Relaxed structures from a DFT study of the asymmetric 50.1° grain boundary (2 -3 0)/(-2 8 -7) (Σ39) in L12 Al3Sc

They can include metastable forms and reference structures, such as a clean host or a free molecule. Learned potentials proposed many of the starting structures, and made any amorphous part.

A form of the boundary (252 Al and 84 Sc atoms), relaxed in r2SCAN:
336
Lattice="12.2598 0 0 -4.0866 14.7345 0.0108 -0.6397 -1.533 32.5609" pbc="T T T"
Al 0 0 0
Al 8.168 0.029 -0.001
Al 2.041 7.366 0.009
Sc 2.046 4.53 0.581
Sc 6.132 4.533 0.56
Sc 10.218 4.534 0.576
Al 0.001 11.895 0.558
Al 4.08 11.907 0.561
Al 8.171 11.905 0.554
Al 2.053 1.694 1.137
Al 6.132 1.698 1.142
Al 10.215 1.705 1.142
Al -0.004 9.068 1.138
Al 4.08 9.069 1.136
Al 8.174 9.07 1.126
Al 0 6.236 1.707
Al 4.088 6.232 1.698
Al 8.172 6.238 1.708
Sc -2.034 13.594 1.699
Sc 2.044 13.596 1.71
Sc 6.118 13.606 1.702
Al 6.131 10.771 2.24
Al 0.004 3.405 2.296
Al 4.099 3.396 2.279
Al 8.17 3.405 2.271
Al -2.043 10.763 2.276
Al 2.031 10.757 2.27
Al -0.007 0.576 2.81
Sc -2.041 7.937 2.844
Sc 6.131 7.949 2.824
Al 4.102 0.554 2.86
Al 8.175 0.574 2.855
Sc 2.033 7.925 2.861
Al 2.051 5.088 3.407
Al 6.136 5.109 3.396
Al 10.215 5.117 3.397
Al -0.001 12.451 3.416
Al 4.069 12.471 3.398
Al 8.171 12.472 3.384
Sc 2.066 2.248 3.977
Sc 6.144 2.26 3.995
Sc 10.21 2.31 3.996
Al -0.014 9.629 3.986
Al 4.064 9.625 3.978
Al 8.183 9.649 3.973
Al 4.107 6.818 4.516
Al 8.152 6.858 4.549
Al -2.038 14.156 4.518
Al 0.01 6.809 4.567
Al 2.088 14.167 4.588
Al 6.09 14.185 4.574
Sc 6.089 11.321 5.031
Al 4.12 3.95 5.091
Al 8.139 4.01 5.111
Sc 2.027 11.33 5.09
Sc -2.032 11.354 5.146
Al 0.046 3.946 5.304
Al -0.023 1.057 5.543
Al 8.178 1.149 5.746
Al 6.137 8.544 5.656
Al 4.148 1.129 5.766
Al -2.046 8.538 5.764
Al 2.037 8.508 5.766
Sc 10.187 5.735 6.149
Al 8.13 13.045 6.143
Sc 2.165 5.703 6.184
Sc 6.08 5.728 6.228
Al 0.041 13.051 6.203
Al 4.062 13.02 6.314
Al 2.164 2.856 6.793
Al -0.03 10.069 6.843
Al 8.159 10.27 6.821
Al 6.073 2.831 6.902
Al 10.196 3.01 6.922
Al 3.952 10.253 6.863
Sc 2.071 -0.026 7.314
Al 4.14 7.398 7.334
Al -0.04 7.353 7.447
Sc 6.192 -0.115 7.547
Sc 10.201 0.018 7.528
Al 6.087 11.953 7.705
Al 8.015 4.64 7.816
Al 8.457 7.636 7.76
Al 0.014 1.813 8.003
Al 3.992 4.379 8.113
Al 1.785 11.665 8.052
Al 8.133 1.896 8.433
Sc 5.98 9.276 8.443
Al -1.185 12.113 8.398
Sc 0.658 4.685 8.538
Al -3.79 13.021 8.807
Al 4.324 1.565 8.858
Al 10.239 5.673 8.921
Sc 2.263 8.72 8.92
Al 6.173 6.695 8.998
Al -0.409 9.514 9.439
Al 1.872 2.168 9.597
Sc -3.127 10.29 9.647
Al 11.07 3.012 9.846
Sc 3.902 12.299 9.836
Al 2.978 5.967 10.053
Al 6.616 11.43 10.081
Al 1.101 13.35 10.096
Al 8.511 3.854 10.189
Al 5.927 4.558 10.154
Al 0.317 6.866 10.355
Sc -1.631 14.216 10.43
Al -0.32 0.397 10.452
Al -2.409 7.727 10.609
Al 6.455 2.029 10.79
Al 7.263 8.571 10.832
Sc 9.212 1.221 10.947
Al 4.377 9.643 10.934
Al 1.734 10.666 11.011
Sc 3.773 3.272 11.215
Al -1.001 11.547 11.271
Al 1.055 4.218 11.352
Sc -1.647 5.1 11.649
Al -3.667 12.464 11.566
Al 7.867 6.024 11.737
Sc 5.14 6.961 11.814
Al 5.811 13.393 11.761
Al 7.197 -0.457 11.905
Al 2.417 7.973 11.972
Al 4.447 0.598 12.126
Al 1.74 1.539 12.314
Sc -0.301 8.924 12.266
Al -3.039 9.81 12.483
Al -0.983 2.443 12.556
Sc 6.506 10.762 12.732
Al 8.536 3.375 12.804
Al 3.762 11.684 12.809
Al 5.82 4.342 12.91
Al 3.082 5.345 13.019
Sc 1.03 12.671 13.002
Al 0.389 6.278 13.233
Al -1.666 13.628 13.246
Sc -0.309 -0.182 13.425
Al -2.364 7.188 13.441
Al 7.154 8.093 13.612
Al 9.224 0.742 13.698
Sc 6.504 1.682 13.806
Al 4.436 9.055 13.752
Al 1.746 10.029 13.932
Al 3.783 2.661 14.028
Sc 1.058 3.617 14.195
Al -0.998 10.978 14.162
Al -1.678 4.533 14.431
Al -3.722 11.908 14.392
Sc 7.851 5.468 14.628
Al 5.809 12.835 14.578
Al 5.125 6.422 14.738
Al 3.083 13.772 14.757
Al 4.453 0.014 14.948
Sc 2.408 7.384 14.933
Al -0.311 8.328 15.11
Al 1.732 0.962 15.15
Sc -3.051 9.249 15.308
Al -0.992 1.889 15.357
Al 6.482 10.186 15.522
Al 8.524 2.816 15.579
Al 5.808 3.767 15.743
Sc 3.763 11.128 15.689
Al 3.094 4.737 15.907
Al 1.05 12.108 15.877
Al 0.376 5.682 16.092
Sc -1.683 13.058 16.074
Al -0.32 -0.755 16.281
Al -2.363 6.613 16.281
Sc 9.217 0.167 16.488
Al 7.157 7.544 16.47
Al 6.483 1.118 16.685
Al 4.44 8.488 16.655
Al 1.725 9.458 16.819
Sc 3.771 2.097 16.873
Al 1.052 3.039 17.04
Al -0.99 10.409 16.983
Al 8.526 11.337 17.205
Sc 10.584 3.976 17.254
Al 5.801 12.264 17.412
Al 7.844 4.897 17.452
Sc 5.126 5.841 17.629
Al 3.08 13.211 17.614
Al 4.451 -0.546 17.805
Al 2.408 6.803 17.824
Sc -0.318 7.757 17.934
Al 1.724 0.39 17.984
Al 9.211 8.692 18.131
Al 11.255 1.317 18.17
Al 8.532 2.247 18.4
Sc 6.476 9.608 18.367
Al 3.751 10.564 18.534
Al 5.787 3.197 18.63
Al 3.098 4.17 18.81
Sc 1.03 11.543 18.756
Al 0.379 5.133 18.95
Al -1.69 12.484 18.864
Al 9.897 6.037 19.122
Sc 7.843 13.407 19.137
Al 9.2 -0.402 19.316
Al 7.144 6.948 19.329
Al 4.452 7.88 19.543
Sc 6.503 0.554 19.56
Al 1.714 8.883 19.652
Al 3.771 1.542 19.753
Sc 1.028 2.464 19.83
Al -1.003 9.85 19.758
Al 8.517 10.783 20.006
Al 10.572 3.415 20.079
Al 5.793 11.686 20.248
Sc 7.834 4.302 20.296
Al 3.087 12.628 20.436
Al 5.116 5.252 20.59
Sc 2.393 6.264 20.748
Al 0.337 13.682 20.657
Al 1.722 -0.168 20.801
Al -0.334 7.201 20.825
Sc 9.181 8.125 20.913
Al 11.201 0.761 20.996
Al 6.479 9.007 21.21
Al 8.534 1.678 21.291
Sc 3.76 9.953 21.347
Al 5.799 2.559 21.551
Al 3.157 3.582 21.628
Sc -1.679 12.004 21.615
Al 0.271 4.655 21.73
Al 1.078 11.196 21.772
Al 9.943 5.498 21.953
Sc 9.164 -0.99 22.132
Al 7.853 12.828 22.11
Al 7.216 6.359 22.207
Al 1.607 8.667 22.408
Al -0.977 9.372 22.373
Al 6.433 -0.124 22.467
Al 0.918 1.795 22.481
Al 4.555 7.258 22.509
Sc 3.631 0.927 22.726
Al -3.537 10.214 22.716
Sc 10.661 2.936 22.915
Al 5.662 11.058 22.965
Al 7.942 3.711 23.123
Sc 5.271 4.505 23.642
Al 1.361 6.531 23.564
Al -2.705 7.552 23.641
Al 3.209 11.66 23.704
Al 11.324 0.204 23.755
Sc 6.875 8.541 24.024
Sc 1.553 3.949 24.119
Al -0.6 11.33 24.129
Al 8.719 1.113 24.164
Al 3.541 8.846 24.449
Al 5.749 1.56 24.51
Al 7.52 11.413 24.559
Al -0.482 8.585 24.746
Al -0.923 5.589 24.802
Al 1.446 1.272 24.857
Sc -2.668 13.207 25.034
Sc 1.342 13.34 25.015
Al 7.574 5.872 25.115
Al 3.393 5.827 25.228
Sc 5.463 13.252 25.248
Al -2.663 10.215 25.64
Al -0.625 2.955 25.741
Al 3.581 2.972 25.699
Al 7.563 3.156 25.719
Al 1.46 10.394 25.66
Al 5.37 10.369 25.769
Al 3.471 0.205 26.248
Sc 1.453 7.497 26.334
Al -0.597 0.18 26.419
Al 7.492 0.175 26.359
Sc -2.653 7.491 26.413
Sc 5.369 7.522 26.378
Al 5.496 4.717 26.796
Al 9.579 4.687 26.798
Al -0.644 12.077 26.816
Al 3.386 12.097 26.796
Al 1.396 4.682 26.906
Al 7.556 12.168 27.019
Al 7.488 9.279 27.258
Sc 9.565 1.872 27.416
Sc 1.445 1.905 27.531
Sc 5.507 1.896 27.472
Al -0.606 9.216 27.451
Al 3.413 9.276 27.471
Al 1.444 -0.959 27.988
Al 5.445 -0.942 27.974
Al 9.571 -0.93 28.044
Al -0.619 6.367 28.013
Al 3.426 6.407 28.046
Al 7.523 6.416 27.995
Al -0.65 3.577 28.589
Al 3.47 3.6 28.584
Al 7.547 3.597 28.576
Sc -2.676 10.915 28.566
Sc 1.389 10.965 28.567
Sc 5.467 10.978 28.585
Al 7.535 0.775 29.146
Al -0.638 0.753 29.178
Al 3.464 0.755 29.164
Al -2.681 8.108 29.165
Al 1.397 8.117 29.166
Al 5.483 8.138 29.155
Sc 1.403 5.277 29.738
Sc 5.501 5.3 29.701
Sc 9.574 5.289 29.718
Al -0.641 12.651 29.707
Al 3.431 12.672 29.702
Al 7.541 12.649 29.752
Al 1.403 2.454 30.322
Al 5.502 2.469 30.292
Al 9.576 2.462 30.286
Al -0.637 9.821 30.291
Al 3.435 9.83 30.283
Al 7.529 9.82 30.266
Sc 1.415 -0.381 30.86
Sc 5.49 -0.371 30.852
Sc 9.567 -0.369 30.863
Al -0.639 6.988 30.854
Al 3.446 6.993 30.864
Al 7.534 6.99 30.855
Al -0.641 4.156 31.436
Al 3.453 4.157 31.427
Al 7.537 4.157 31.424
Al -2.682 11.52 31.42
Al 1.402 11.528 31.42
Al 5.48 11.532 31.425
Al -0.637 1.321 32.008
Al 3.453 1.319 32.001
Al 7.532 1.33 32.004
Sc -2.685 8.692 31.986
Sc 1.401 8.693 32.002
Sc 5.488 8.696 31.981
Al -2.683 5.834 32.561
Al 5.492 5.859 32.553
Al -0.635 13.196 32.563
